Relaxed structures: R-3c AlF3(10-14) on P42/mnm ZnF2(110)

2 cells of AlF3(10-14) on 3 of ZnF2(110), with [20-2-1] along [1-10]; the film is strained by −2.0% and −4.4% in the plane and +0.5% along its normal. The learned potential PET-MAD placed the film on the substrate, for up to three pairs of terminations. DFT then relaxed up to 6 Å on each side of the interface, with the rest of the substrate held and the rest of the film rigid, and the same atoms of each slab alone.

The interface (32 Al, 168 F and 36 Zn atoms), relaxed in r2SCAN+rVV10:
236
Lattice="0 6.6227 0 -9.3961 0 0 0 0 53.76" pbc="T T F"
F -9.395 6.622 6.918
F -6.263 6.622 6.918
F -3.131 6.622 6.918
Zn -7.828 0.003 8.055
Zn -4.696 0.003 8.055
Zn -1.564 0.003 8.055
F -7.826 2.089 8.074
F -4.694 2.089 8.074
F -1.562 2.089 8.074
F -7.828 4.542 8.086
F -4.696 4.542 8.086
F -1.564 4.542 8.086
Zn -9.392 3.315 8.289
Zn -6.26 3.315 8.289
Zn -3.128 3.315 8.289
F -6.264 0.009 9.49
F -3.132 0.009 9.49
F 0 0.009 9.49
F -6.263 3.308 10.253
F -3.131 3.308 10.253
F 0.001 3.308 10.253
Zn -9.395 -0.001 11.486
Zn -6.263 -0.001 11.486
Zn -3.131 -0.001 11.486
F -7.828 1.308 11.534
F -4.696 1.308 11.534
F -1.564 1.308 11.534
F -7.828 5.313 11.531
F -4.696 5.313 11.531
F -1.564 5.313 11.531
Zn -7.829 3.31 11.567
Zn -4.697 3.31 11.567
Zn -1.565 3.31 11.567
F -6.264 3.311 12.833
F -3.132 3.311 12.833
F 0 3.311 12.833
F -6.264 0 13.532
F -3.132 0 13.532
F 0 0 13.532
Zn -7.83 0 14.838
Zn -4.698 0 14.838
Zn -1.566 0 14.838
F -7.83 2.005 14.838
F -4.698 2.005 14.838
F -1.566 2.005 14.838
Zn -6.264 3.311 14.838
Zn -3.132 3.311 14.838
Zn 0 3.311 14.838
F -7.83 4.617 14.838
F -4.698 4.617 14.838
F -1.566 4.617 14.838
F -6.264 0 16.144
F -3.132 0 16.144
F 0 0 16.144
F -6.264 3.311 16.844
F -3.132 3.311 16.844
F 0 3.311 16.844
Zn -6.264 0 18.15
Zn -3.132 0 18.15
Zn 0 0 18.15
F -7.83 1.306 18.15
F -4.698 1.306 18.15
F -1.566 1.306 18.15
Zn -7.83 3.311 18.15
Zn -4.698 3.311 18.15
Zn -1.566 3.311 18.15
F -7.83 5.317 18.15
F -4.698 5.317 18.15
F -1.566 5.317 18.15
F -6.264 3.311 19.456
F -3.132 3.311 19.456
F 0 3.311 19.456
F -6.264 0 20.155
F -3.132 0 20.155
F 0 0 20.155
Zn -7.825 0.015 21.439
Zn -4.687 0.04 21.399
F -7.812 2.041 21.449
F -1.587 2.03 21.436
F -4.696 2.07 21.401
Zn -0.006 3.311 21.431
Zn -1.594 0.015 21.469
Zn -6.251 3.315 21.541
Zn -3.137 3.315 21.545
F -7.807 4.612 21.486
F -1.588 4.618 21.474
F -4.701 4.634 21.61
F -0.008 0.074 22.679
F -6.206 0.22 22.677
F -3.199 0.189 22.724
F -0.02 3.131 23.435
F -6.183 3.097 23.694
F -3.158 3.058 23.66
F -7.631 5.284 24.14
F -1.789 5.239 24.18
Zn -6.285 0.013 24.618
Zn -9.393 6.317 24.612
Zn -7.92 3.335 24.73
Zn -3.12 6.541 24.726
F -7.972 1.239 24.818
Zn -1.455 3.284 24.806
F -1.458 1.139 24.901
F -4.668 1.153 24.948
F -4.708 5.183 24.9
Zn -4.625 3.202 25.023
F -0.026 4.597 25.627
F -2.628 3.438 26.402
F -7.184 3.587 26.499
F -6.738 6.318 26.53
F -2.745 6.178 26.732
F -0.393 2.467 26.999
F -4.975 2.723 26.967
Al -1.683 3.129 27.925
Al -6.343 3.2 27.975
F -1.107 4.849 27.993
F -6.957 1.522 28.079
F -2.385 1.484 28.131
F -5.695 4.873 28.135
Al -1.8 6.459 28.137
Al -6.329 6.511 28.16
F -0.276 0.338 28.917
F -4.866 0.395 28.966
F -7.794 3.688 28.984
F -3.117 3.677 28.973
F -5.45 2.856 29.535
F -0.79 2.896 29.527
F -7.36 6.175 29.524
F -2.631 6.127 29.633
Al -8.789 0.077 30.512
F -8.16 1.713 30.489
Al -8.757 3.384 30.476
Al -4.039 3.379 30.492
F -9.38 5.047 30.507
F -4.678 5.041 30.538
Al -4.055 0.07 30.578
F -3.428 1.712 30.564
F -5.516 0.57 31.478
F -0.827 0.561 31.474
F -7.337 3.878 31.497
F -2.632 3.888 31.497
F -4.978 3.085 32.036
F -0.282 3.092 32.029
F -7.851 6.401 32.033
F -3.165 6.379 32.093
Al -6.41 0.269 33.021
Al -1.712 0.269 33.021
F -7.017 1.925 33.021
F -2.319 1.925 33.021
Al -6.411 3.581 33.022
Al -1.713 3.581 33.022
F -5.804 5.236 33.021
F -1.106 5.236 33.021
F -4.979 0.732 34.01
F -0.281 0.732 34.01
F -7.843 4.045 34.01
F -3.145 4.045 34.01
F -5.494 3.255 34.541
F -0.796 3.255 34.541
F -7.328 6.565 34.54
F -2.63 6.565 34.54
Al -8.76 0.406 35.529
Al -4.062 0.406 35.529
F -8.153 2.061 35.528
F -3.455 2.061 35.528
Al -8.759 3.717 35.528
Al -4.061 3.717 35.528
F -9.366 5.372 35.528
F -4.668 5.372 35.528
F -5.494 0.87 36.517
F -0.796 0.87 36.517
F -7.328 4.18 36.517
F -2.63 4.18 36.517
F -7.843 0.08 37.048
F -3.145 0.08 37.048
F -4.979 3.39 37.047
F -0.281 3.39 37.047
Al -6.41 0.542 38.035
Al -1.712 0.542 38.035
F -7.017 2.197 38.035
F -2.319 2.197 38.035
Al -6.411 3.854 38.036
Al -1.713 3.854 38.036
F -5.804 5.509 38.035
F -1.106 5.509 38.035
F -4.979 1.005 39.024
F -0.281 1.005 39.024
F -7.843 4.317 39.024
F -3.145 4.317 39.024
F -7.328 0.215 39.554
F -2.63 0.215 39.554
F -5.494 3.527 39.555
F -0.796 3.527 39.555
Al -8.76 0.679 40.543
Al -4.062 0.679 40.543
F -8.153 2.334 40.542
F -3.455 2.334 40.542
Al -8.759 3.99 40.542
Al -4.061 3.99 40.542
F -9.366 5.645 40.542
F -4.668 5.645 40.542
F -5.523 1.174 41.504
F -0.825 1.174 41.504
F -7.301 4.486 41.507
F -2.603 4.486 41.507
F -7.875 0.374 42.089
F -3.177 0.374 42.089
F -4.948 3.687 42.089
F -0.25 3.687 42.089
Al -6.449 0.876 43.05
Al -1.751 0.876 43.05
F -7.038 2.546 43.033
F -2.34 2.546 43.033
F -5.785 5.857 43.037
F -1.087 5.857 43.037
Al -6.374 4.187 43.051
Al -1.676 4.187 43.051
F -5.022 1.428 43.969
F -0.324 1.428 43.969
F -7.798 4.739 43.977
F -3.1 4.739 43.977
F -7.346 0.599 44.628
F -2.648 0.599 44.628
F -5.474 3.91 44.628
F -0.776 3.91 44.628
Al -8.857 1.126 45.489
Al -4.159 1.126 45.489
F -8.109 2.744 45.474
F -3.411 2.744 45.474
Al -8.665 4.434 45.494
Al -3.967 4.434 45.494
F -4.708 6.057 45.477
F -0.01 6.057 45.477
F -5.082 1.524 46.808
F -0.384 1.524 46.808
F -7.755 4.823 46.823
F -3.057 4.823 46.823

The strained slab of R-3c AlF3(10-14) alone (32 Al and 96 F atoms), relaxed in r2SCAN+rVV10:
128
Lattice="0 6.6227 0 -9.3961 0 0 0 0 33.6" pbc="T T F"
F -5.479 2.777 6.782
F -2.664 6.075 6.803
F -0.602 2.73 6.903
F -7.518 6.035 6.908
Al -6.343 3.149 8.139
Al -1.781 6.457 8.145
F -7.061 1.516 8.173
F -2.342 1.524 8.152
Al -1.589 3.137 8.166
F -5.775 4.836 8.153
F -1.055 4.828 8.172
Al -6.529 6.447 8.169
F -5.001 0.35 9.002
F -0.278 0.352 9.011
F -7.841 3.664 9.011
F -3.115 3.665 9.001
F -5.446 2.841 9.634
F -2.672 6.154 9.642
F -0.762 2.827 9.691
F -7.354 6.139 9.697
Al -8.791 0.071 10.598
Al -4.096 0.07 10.578
F -8.134 1.715 10.607
F -3.443 1.713 10.586
Al -8.724 3.382 10.598
Al -4.024 3.382 10.575
F -9.38 5.026 10.609
F -4.677 5.024 10.591
F -5.518 0.571 11.548
F -7.294 3.886 11.547
F -2.6 3.879 11.545
F -0.822 0.576 11.552
F -4.959 3.092 12.117
F -0.252 3.09 12.141
F -7.872 6.397 12.143
F -3.167 6.404 12.123
Al -6.41 0.27 13.091
Al -1.712 0.27 13.091
F -7.016 1.925 13.09
F -2.318 1.925 13.09
Al -6.411 3.582 13.091
Al -1.713 3.582 13.091
F -5.804 5.237 13.09
F -1.106 5.237 13.09
F -4.979 0.733 14.08
F -0.281 0.733 14.08
F -7.842 4.045 14.079
F -3.144 4.045 14.079
F -5.494 3.255 14.61
F -0.796 3.255 14.61
F -7.327 6.566 14.609
F -2.629 6.566 14.609
Al -8.76 0.407 15.598
Al -4.062 0.407 15.598
F -8.153 2.062 15.597
F -3.455 2.062 15.597
Al -8.759 3.717 15.598
Al -4.061 3.717 15.598
F -9.365 5.373 15.597
F -4.667 5.373 15.597
F -5.493 0.87 16.586
F -0.795 0.87 16.586
F -7.328 4.181 16.587
F -2.63 4.181 16.587
F -7.843 0.08 17.117
F -3.145 0.08 17.117
F -4.978 3.391 17.116
F -0.28 3.391 17.116
Al -6.41 0.542 18.105
Al -1.712 0.542 18.105
F -7.016 2.198 18.104
F -2.318 2.198 18.104
Al -6.411 3.854 18.105
Al -1.713 3.854 18.105
F -5.804 5.51 18.104
F -1.106 5.51 18.104
F -4.979 1.006 19.094
F -0.281 1.006 19.094
F -7.842 4.318 19.093
F -3.144 4.318 19.093
F -7.327 0.216 19.623
F -2.629 0.216 19.623
F -5.494 3.528 19.624
F -0.796 3.528 19.624
Al -8.76 0.679 20.612
Al -4.062 0.679 20.612
F -8.153 2.335 20.611
F -3.455 2.335 20.611
Al -8.759 3.99 20.612
Al -4.061 3.99 20.612
F -9.365 5.646 20.611
F -4.667 5.646 20.611
F -5.523 1.175 21.574
F -0.825 1.175 21.574
F -7.3 4.487 21.576
F -2.602 4.487 21.576
F -7.874 0.374 22.158
F -3.176 0.374 22.158
F -4.947 3.687 22.158
F -0.249 3.687 22.158
Al -6.448 0.877 23.119
Al -1.75 0.877 23.119
F -7.037 2.546 23.103
F -2.339 2.546 23.103
Al -6.374 4.188 23.12
Al -1.676 4.188 23.12
F -5.785 5.857 23.106
F -1.087 5.857 23.106
F -5.021 1.429 24.039
F -0.323 1.429 24.039
F -7.798 4.74 24.046
F -3.1 4.74 24.046
F -7.345 0.599 24.697
F -2.647 0.599 24.697
F -5.474 3.911 24.697
F -0.775 3.911 24.697
F -8.109 2.745 25.543
F -3.411 2.745 25.543
F -4.707 6.058 25.547
F -0.009 6.058 25.547
Al -8.857 1.127 25.558
Al -4.159 1.127 25.558
Al -8.664 4.434 25.563
Al -3.966 4.434 25.563
F -5.081 1.525 26.877
F -0.383 1.525 26.877
F -7.754 4.824 26.893
F -3.056 4.824 26.893

The interface (32 Al, 168 F and 36 Zn atoms), relaxed in r2SCAN+rVV10:
236
Lattice="0 6.6227 0 -9.3961 0 0 0 0 53.76" pbc="T T F"
F -9.395 6.622 6.763
F -6.263 6.622 6.763
F -3.131 6.622 6.763
Zn -7.828 0.003 7.9
Zn -4.696 0.003 7.9
Zn -1.564 0.003 7.9
F -7.826 2.089 7.919
F -4.694 2.089 7.919
F -1.562 2.089 7.919
F -7.828 4.542 7.931
F -4.696 4.542 7.931
F -1.564 4.542 7.931
Zn -9.392 3.315 8.134
Zn -6.26 3.315 8.134
Zn -3.128 3.315 8.134
F -6.264 0.009 9.335
F -3.132 0.009 9.335
F 0 0.009 9.335
F -6.263 3.308 10.098
F -3.131 3.308 10.098
F 0.001 3.308 10.098
Zn -9.395 -0.001 11.331
Zn -6.263 -0.001 11.331
Zn -3.131 -0.001 11.331
F -7.828 1.308 11.379
F -4.696 1.308 11.379
F -1.564 1.308 11.379
Zn -7.829 3.31 11.412
Zn -4.697 3.31 11.412
Zn -1.565 3.31 11.412
F -7.828 5.313 11.376
F -4.696 5.313 11.376
F -1.564 5.313 11.376
F -6.264 3.311 12.678
F -3.132 3.311 12.678
F 0 3.311 12.678
F -6.264 0 13.377
F -3.132 0 13.377
F 0 0 13.377
Zn -7.83 0 14.683
Zn -4.698 0 14.683
Zn -1.566 0 14.683
F -7.83 2.005 14.683
F -4.698 2.005 14.683
F -1.566 2.005 14.683
Zn -6.264 3.311 14.683
Zn -3.132 3.311 14.683
Zn 0 3.311 14.683
F -7.83 4.617 14.683
F -4.698 4.617 14.683
F -1.566 4.617 14.683
F -6.264 0 15.989
F -3.132 0 15.989
F 0 0 15.989
F -6.264 3.311 16.689
F -3.132 3.311 16.689
F 0 3.311 16.689
Zn -6.264 0 17.995
Zn -3.132 0 17.995
Zn 0 0 17.995
F -7.83 1.306 17.995
F -4.698 1.306 17.995
F -1.566 1.306 17.995
Zn -7.83 3.311 17.995
Zn -4.698 3.311 17.995
Zn -1.566 3.311 17.995
F -7.83 5.317 17.995
F -4.698 5.317 17.995
F -1.566 5.317 17.995
F -6.264 3.311 19.301
F -3.132 3.311 19.301
F 0 3.311 19.301
F -6.264 0 20
F -3.132 0 20
F 0 0 20
Zn -4.707 0.039 21.246
F -4.695 2.072 21.248
Zn -7.801 0.012 21.315
Zn -1.574 0.014 21.286
F -7.81 2.03 21.282
F -1.586 2.04 21.297
Zn -9.392 3.31 21.278
F -7.807 4.613 21.324
F -1.587 4.613 21.331
Zn -6.256 3.314 21.392
Zn -3.142 3.316 21.389
F -4.694 4.631 21.458
F -9.389 0.071 22.523
F -3.189 0.217 22.526
F -6.197 0.188 22.568
F -9.374 3.13 23.281
F -6.24 3.061 23.506
F -3.211 3.097 23.54
F -7.604 5.237 24.026
F -1.764 5.287 23.989
Zn -3.109 0.017 24.465
Zn -0.001 6.319 24.459
Zn -1.477 3.335 24.575
Zn -6.273 6.542 24.57
F -7.934 1.137 24.744
F -1.419 1.242 24.669
Zn -7.941 3.281 24.653
F -4.685 5.186 24.74
F -4.728 1.154 24.796
Zn -4.769 3.203 24.87
F -9.364 4.596 25.479
F -6.765 3.432 26.245
F -2.203 3.582 26.347
F -2.66 6.314 26.375
F -6.647 6.177 26.576
F -8.993 2.463 26.844
F -4.409 2.716 26.811
Al -7.708 3.129 27.768
Al -3.044 3.198 27.822
F -8.287 4.848 27.841
F -2.429 1.521 27.927
F -7.006 1.485 27.976
F -3.694 4.87 27.989
Al -7.591 6.457 27.982
Al -3.061 6.509 28.006
F -9.114 0.336 28.767
F -4.523 0.401 28.816
F -6.271 3.667 28.815
F -1.594 3.69 28.836
F -8.602 2.896 29.371
F -3.936 2.86 29.388
F -2.028 6.171 29.371
F -6.757 6.122 29.48
F -1.233 1.712 30.346
Al -5.352 3.383 30.336
Al -0.633 3.382 30.323
Al -5.335 0.073 30.423
Al -0.601 0.076 30.361
F -5.963 1.716 30.402
F -4.712 5.046 30.383
F -0.013 5.045 30.354
F -8.561 0.566 31.317
F -3.873 0.571 31.322
F -6.759 3.889 31.343
F -2.051 3.876 31.343
F -9.108 3.088 31.874
F -4.415 3.09 31.881
F -6.221 6.385 31.94
F -1.539 6.399 31.88
Al -7.678 0.267 32.869
Al -2.98 0.267 32.869
F -7.071 1.922 32.868
F -2.373 1.922 32.868
Al -7.677 3.578 32.868
Al -2.979 3.578 32.868
F -8.284 5.234 32.868
F -3.586 5.234 32.868
F -9.11 0.731 33.857
F -4.412 0.731 33.857
F -6.246 4.041 33.858
F -1.548 4.041 33.858
F -8.595 3.251 34.387
F -3.897 3.251 34.387
F -6.761 6.564 34.388
F -2.063 6.564 34.388
Al -5.328 0.403 35.376
Al -0.63 0.403 35.376
F -5.935 2.059 35.375
F -1.237 2.059 35.375
Al -5.329 3.715 35.376
Al -0.631 3.715 35.376
F -4.722 5.37 35.375
F -0.024 5.37 35.375
F -8.595 0.866 36.364
F -3.897 0.866 36.364
F -6.761 4.179 36.364
F -2.063 4.179 36.364
F -6.246 0.076 36.894
F -1.548 0.076 36.894
F -9.11 3.389 36.895
F -4.412 3.389 36.895
Al -7.678 0.54 37.883
Al -2.98 0.54 37.883
F -7.071 2.195 37.882
F -2.373 2.195 37.882
Al -7.677 3.851 37.883
Al -2.979 3.851 37.883
F -8.284 5.506 37.882
F -3.586 5.506 37.882
F -9.11 1.004 38.871
F -4.412 1.004 38.871
F -6.246 4.314 38.871
F -1.548 4.314 38.871
F -6.761 0.214 39.402
F -2.063 0.214 39.402
F -8.595 3.524 39.401
F -3.897 3.524 39.401
Al -5.328 0.676 40.389
Al -0.63 0.676 40.389
F -5.935 2.332 40.389
F -1.237 2.332 40.389
Al -5.329 3.988 40.39
Al -0.631 3.988 40.39
F -4.722 5.643 40.389
F -0.024 5.643 40.389
F -6.791 4.487 41.336
F -2.093 4.487 41.336
F -8.591 1.182 41.383
F -3.892 1.182 41.383
F -6.223 0.378 41.939
F -1.525 0.378 41.939
F -9.128 3.687 41.929
F -4.43 3.687 41.929
Al -7.653 0.877 42.913
Al -2.955 0.877 42.913
F -7.047 2.54 42.882
F -2.349 2.54 42.882
Al -7.694 4.189 42.88
Al -2.996 4.189 42.88
F -8.298 5.855 42.865
F -3.6 5.855 42.865
F -6.242 4.734 43.769
F -1.544 4.734 43.769
F -9.043 1.421 43.906
F -4.345 1.421 43.906
F -6.753 0.588 44.488
F -2.055 0.588 44.488
F -8.556 3.899 44.458
F -3.858 3.899 44.458
F -5.864 2.758 45.326
F -1.166 2.758 45.326
Al -5.376 4.458 45.283
Al -0.678 4.458 45.283
F -9.286 6.048 45.251
F -4.588 6.048 45.251
Al -5.286 1.06 45.394
Al -0.588 1.06 45.394
F -6.351 4.912 46.543
F -1.653 4.912 46.543
F -4.865 1.213 46.978
F -0.167 1.213 46.978

The strained slab of R-3c AlF3(10-14) alone (32 Al and 96 F atoms), relaxed in r2SCAN+rVV10:
128
Lattice="0 6.6227 0 -9.3961 0 0 0 0 33.6" pbc="T T F"
F -8.707 2.743 6.69
F -4.061 2.721 6.737
F -6.592 6.034 6.739
F -1.957 6.054 6.687
F -7.036 1.515 8.009
F -2.334 1.516 8.005
Al -7.772 3.138 7.997
Al -3.085 3.13 8.01
F -8.32 4.83 8
F -3.618 4.823 8.015
Al -7.57 6.444 8.01
Al -2.886 6.448 7.998
F -9.09 0.345 8.855
F -4.394 0.349 8.858
F -6.261 3.659 8.858
F -1.566 3.656 8.855
F -8.635 2.837 9.507
F -3.927 2.832 9.531
F -6.729 6.143 9.53
F -2.022 6.147 9.508
Al -5.293 0.069 10.438
Al -0.594 0.065 10.433
F -5.95 1.712 10.448
F -1.245 1.709 10.447
Al -5.364 3.379 10.439
Al -0.665 3.378 10.433
F -4.708 5.023 10.446
F -0.008 5.02 10.444
F -8.569 0.566 11.398
F -3.869 0.567 11.398
F -6.79 3.878 11.396
F -2.091 3.875 11.394
F -9.133 3.085 11.976
F -4.441 3.086 11.984
F -6.218 6.395 11.981
F -1.523 6.394 11.976
Al -7.677 0.266 12.94
Al -2.979 0.266 12.94
F -7.07 1.921 12.939
F -2.372 1.921 12.939
Al -7.676 3.576 12.94
Al -2.979 3.576 12.94
F -8.283 5.232 12.939
F -3.585 5.232 12.939
F -9.109 0.729 13.928
F -4.411 0.729 13.928
F -6.245 4.04 13.929
F -1.547 4.04 13.929
F -8.594 3.25 14.458
F -3.896 3.25 14.458
F -6.76 6.562 14.459
F -2.062 6.562 14.459
Al -5.327 0.402 15.447
Al -0.629 0.402 15.447
F -5.934 2.057 15.446
F -1.236 2.057 15.446
Al -5.328 3.713 15.447
Al -0.63 3.713 15.447
F -4.721 5.369 15.446
F -0.023 5.369 15.446
F -8.594 0.865 16.436
F -3.896 0.865 16.436
F -6.76 4.177 16.435
F -2.062 4.177 16.435
F -6.245 0.075 16.965
F -1.547 0.075 16.965
F -9.109 3.387 16.966
F -4.411 3.387 16.966
Al -7.677 0.538 17.954
Al -2.979 0.538 17.954
F -7.07 2.194 17.953
F -2.372 2.194 17.953
Al -7.676 3.849 17.954
Al -2.979 3.849 17.954
F -8.283 5.505 17.953
F -3.585 5.505 17.953
F -9.109 1.002 18.942
F -4.411 1.002 18.942
F -6.245 4.312 18.943
F -1.547 4.312 18.943
F -6.76 0.212 19.473
F -2.062 0.212 19.473
F -8.594 3.523 19.472
F -3.896 3.523 19.472
Al -5.327 0.674 20.461
Al -0.629 0.674 20.461
F -5.934 2.33 20.46
F -1.236 2.33 20.46
Al -5.328 3.986 20.461
Al -0.63 3.986 20.461
F -4.721 5.641 20.46
F -0.023 5.641 20.46
F -6.79 4.486 21.408
F -2.092 4.486 21.408
F -8.59 1.181 21.454
F -3.892 1.181 21.454
F -6.222 0.376 22.01
F -1.524 0.376 22.01
F -9.128 3.685 22
F -4.43 3.685 22
F -8.297 5.853 22.936
F -3.599 5.853 22.936
Al -7.652 0.876 22.985
Al -2.954 0.876 22.985
F -7.046 2.538 22.953
F -2.348 2.538 22.953
Al -7.693 4.187 22.952
Al -2.995 4.187 22.952
F -6.241 4.733 23.84
F -1.543 4.733 23.84
F -9.043 1.42 23.977
F -4.345 1.42 23.977
F -8.556 3.898 24.53
F -3.858 3.898 24.53
F -6.752 0.587 24.56
F -2.054 0.587 24.56
F -9.286 6.046 25.322
F -4.588 6.046 25.322
F -5.863 2.757 25.397
F -1.165 2.757 25.397
Al -5.375 4.457 25.354
Al -0.677 4.457 25.354
Al -5.285 1.059 25.465
Al -0.587 1.059 25.465
F -6.35 4.911 26.615
F -1.652 4.911 26.615
F -4.864 1.211 27.049
F -0.166 1.211 27.049

The interface (32 Al, 168 F and 36 Zn atoms), relaxed in r2SCAN+rVV10:
236
Lattice="0 6.6227 0 -9.3961 0 0 0 0 53.76" pbc="T T F"
F -9.395 6.622 6.849
F -6.263 6.622 6.849
F -3.131 6.622 6.849
Zn -7.828 0.003 7.986
Zn -4.696 0.003 7.986
Zn -1.564 0.003 7.986
F -7.826 2.089 8.005
F -4.694 2.089 8.005
F -1.562 2.089 8.005
F -7.828 4.542 8.017
F -4.696 4.542 8.017
F -1.564 4.542 8.017
Zn -9.392 3.315 8.22
Zn -6.26 3.315 8.22
Zn -3.128 3.315 8.22
F -6.264 0.009 9.421
F -3.132 0.009 9.421
F 0 0.009 9.421
F -6.263 3.308 10.184
F -3.131 3.308 10.184
F 0.001 3.308 10.184
Zn -9.395 -0.001 11.417
Zn -6.263 -0.001 11.417
Zn -3.131 -0.001 11.417
F -7.828 1.308 11.465
F -4.696 1.308 11.465
F -1.564 1.308 11.465
Zn -7.829 3.31 11.498
Zn -4.697 3.31 11.498
Zn -1.565 3.31 11.498
F -7.828 5.313 11.462
F -4.696 5.313 11.462
F -1.564 5.313 11.462
F -6.264 3.311 12.764
F -3.132 3.311 12.764
F 0 3.311 12.764
F -6.264 0 13.463
F -3.132 0 13.463
F 0 0 13.463
Zn -7.83 0 14.769
Zn -4.698 0 14.769
Zn -1.566 0 14.769
F -7.83 2.005 14.769
F -4.698 2.005 14.769
F -1.566 2.005 14.769
Zn -6.264 3.311 14.769
Zn -3.132 3.311 14.769
Zn 0 3.311 14.769
F -7.83 4.617 14.769
F -4.698 4.617 14.769
F -1.566 4.617 14.769
F -6.264 0 16.075
F -3.132 0 16.075
F 0 0 16.075
F -6.264 3.311 16.775
F -3.132 3.311 16.775
F 0 3.311 16.775
Zn -6.264 0 18.081
Zn -3.132 0 18.081
Zn 0 0 18.081
F -7.83 1.306 18.081
F -4.698 1.306 18.081
F -1.566 1.306 18.081
Zn -7.83 3.311 18.081
Zn -4.698 3.311 18.081
Zn -1.566 3.311 18.081
F -7.83 5.317 18.081
F -4.698 5.317 18.081
F -1.566 5.317 18.081
F -6.264 3.311 19.387
F -3.132 3.311 19.387
F 0 3.311 19.387
F -6.264 0 20.086
F -3.132 0 20.086
F 0 0 20.086
Zn -7.824 0.026 21.347
Zn -4.681 0.032 21.371
Zn -1.592 0.024 21.416
F -7.797 2.045 21.391
F -4.703 2.045 21.427
F -1.602 2.049 21.421
Zn -9.389 3.317 21.383
Zn -3.148 3.352 21.424
F -7.834 4.636 21.417
F -4.707 4.638 21.382
F -1.564 4.633 21.437
Zn -6.265 3.353 21.46
F -9.381 0.167 22.601
F -6.238 6.617 22.636
F -3.175 0.008 22.703
F -9.366 3.317 23.407
F -6.22 3.426 23.529
F -3.237 3.424 23.492
F -1.452 5.458 24.425
F -7.731 1.457 24.543
F -1.668 1.47 24.526
F -7.925 5.415 24.495
Zn -9.37 0.228 24.563
Zn -1.545 3.455 24.58
Zn -6.264 6.609 24.578
F -4.686 1.297 24.709
Zn -3.079 0.01 24.77
Zn -7.903 3.427 24.778
Zn -4.717 3.322 24.862
F -4.655 5.333 24.857
F -0.025 3.281 26.279
F -6.688 3.835 26.259
F -2.37 3.883 26.287
F -0.081 0.568 26.434
F -6.612 6.609 26.495
F -2.625 6.536 26.709
F -4.56 2.908 26.798
Al -1.21 0.279 27.75
Al -1.248 3.606 27.657
F -0.625 5.234 27.744
F -1.778 1.947 27.772
Al -5.856 3.534 27.816
F -6.521 1.875 27.943
F -5.204 5.22 27.852
Al -5.894 0.224 28.018
F -9.185 0.72 28.838
F -4.425 0.772 28.765
F -7.278 4.089 28.777
F -2.612 4.057 28.794
F -0.203 3.272 29.149
F -2.119 6.59 29.305
F -4.957 3.25 29.352
F -6.849 6.489 29.409
Al -8.303 0.434 30.348
Al -3.513 0.445 30.324
F -7.655 2.081 30.321
F -2.917 2.1 30.333
Al -8.261 3.744 30.265
Al -3.527 3.762 30.307
F -8.889 5.392 30.33
F -4.157 5.421 30.307
F -4.983 0.93 31.281
F -0.318 0.945 31.303
F -6.836 4.233 31.29
F -2.116 4.265 31.297
F -2.635 0.124 31.85
F -9.196 3.44 31.797
F -4.471 3.465 31.836
F -7.356 0.143 31.859
Al -5.904 0.631 32.821
Al -1.206 0.631 32.821
F -6.511 2.286 32.821
F -1.813 2.286 32.821
Al -5.905 3.943 32.821
Al -1.207 3.943 32.821
F -5.298 5.598 32.821
F -0.6 5.598 32.821
F -9.171 1.094 33.81
F -4.473 1.094 33.81
F -7.337 4.406 33.809
F -2.639 4.406 33.809
F -6.822 0.304 34.339
F -2.124 0.304 34.339
F -4.988 3.616 34.34
F -0.29 3.616 34.34
Al -8.254 0.768 35.328
Al -3.556 0.768 35.328
F -7.647 2.423 35.328
F -2.949 2.423 35.328
Al -8.254 4.078 35.328
Al -3.555 4.078 35.328
F -8.86 5.734 35.328
F -4.162 5.734 35.328
F -4.988 1.231 36.316
F -0.29 1.231 36.316
F -6.822 4.542 36.317
F -2.124 4.542 36.317
F -7.337 0.441 36.847
F -2.639 0.441 36.847
F -9.171 3.752 36.846
F -4.473 3.752 36.846
Al -5.904 0.904 37.835
Al -1.206 0.904 37.835
F -6.511 2.559 37.834
F -1.813 2.559 37.834
Al -5.905 4.215 37.835
Al -1.207 4.215 37.835
F -5.298 5.871 37.835
F -0.6 5.871 37.835
F -9.171 1.367 38.824
F -4.473 1.367 38.824
F -7.337 4.679 38.823
F -2.639 4.679 38.823
F -6.822 0.577 39.353
F -2.124 0.577 39.353
F -4.988 3.889 39.354
F -0.29 3.889 39.354
Al -8.254 1.04 40.342
Al -3.556 1.04 40.342
F -7.647 2.696 40.342
F -2.949 2.696 40.342
Al -8.254 4.351 40.342
Al -3.555 4.351 40.342
F -8.86 6.007 40.342
F -4.162 6.007 40.342
F -5.011 1.543 41.301
F -0.313 1.543 41.301
F -6.799 4.85 41.309
F -2.101 4.85 41.309
F -7.371 0.739 41.891
F -2.673 0.739 41.891
F -9.141 4.049 41.89
F -4.443 4.049 41.89
Al -5.936 1.241 42.844
Al -1.238 1.241 42.844
F -6.532 2.91 42.829
F -1.834 2.91 42.829
F -5.277 6.219 42.82
F -0.579 6.219 42.82
Al -5.873 4.553 42.855
Al -1.175 4.553 42.855
F -9.211 1.802 43.769
F -4.513 1.802 43.769
F -7.284 5.12 43.801
F -2.586 5.12 43.801
F -6.818 0.964 44.425
F -2.12 0.964 44.425
F -4.981 4.269 44.439
F -0.283 4.269 44.439
F -7.59 3.111 45.234
F -2.892 3.111 45.234
F -8.902 6.431 45.232
F -4.204 6.431 45.232
Al -8.33 1.49 45.276
Al -3.632 1.49 45.276
Al -8.182 4.791 45.309
Al -3.484 4.791 45.309
F -9.206 1.857 46.647
F -4.508 1.857 46.647
F -7.427 5.116 46.747
F -2.729 5.116 46.747
